Relaxed point defects in Ta2Ni21B6 (Fm-3m)

Each is one defect in a periodic cell, named by the atoms that it adds and removes. Nearby atoms may have rearranged, and its site needn't be the most stable one. Unless it was free, the lattice is the bulk crystal's, which may come from another functional.

One interstitial N atom (B6NNi21Ta2), relaxed in r2SCAN with the lattice free:
30
Lattice="-5.2391 5.3195 0 5.2391 0 5.2391 5.2391 0 -5.2391" pbc="T T T"
Ni 3.439 0.026 -3.462
Ni -0.008 3.542 -3.378
Ta 2.612 2.658 -2.634
B 5.231 0.015 -2.43
Ni 1.784 0.026 -1.806
Ni 3.999 1.19 -1.247
Ni 6.463 1.19 -1.247
Ni -1.217 4.078 -1.224
Ni 1.202 4.078 -1.224
B 2.816 0.015 -0.015
B 7.647 0.015 -0.015
Ni -0.008 0.127 -0.015
Ni 1.786 1.823 -0.015
B 5.231 2.208 -0.015
B -0.008 2.829 -0.015
Ni -3.371 3.542 -0.015
Ni 3.355 3.542 -0.015
N 5.231 3.651 -0.015
Ni 3.999 1.19 1.217
Ni 6.463 1.19 1.217
Ni -1.217 4.078 1.195
Ni 1.202 4.078 1.195
Ni 1.784 0.026 1.777
Ni -0.008 1.823 1.779
B 5.231 0.015 2.401
Ta 2.612 2.658 2.605
Ni -0.008 3.542 3.348
Ni 3.439 0.026 3.433
Ni 5.231 1.823 3.431
Ni 3.438 1.823 5.224
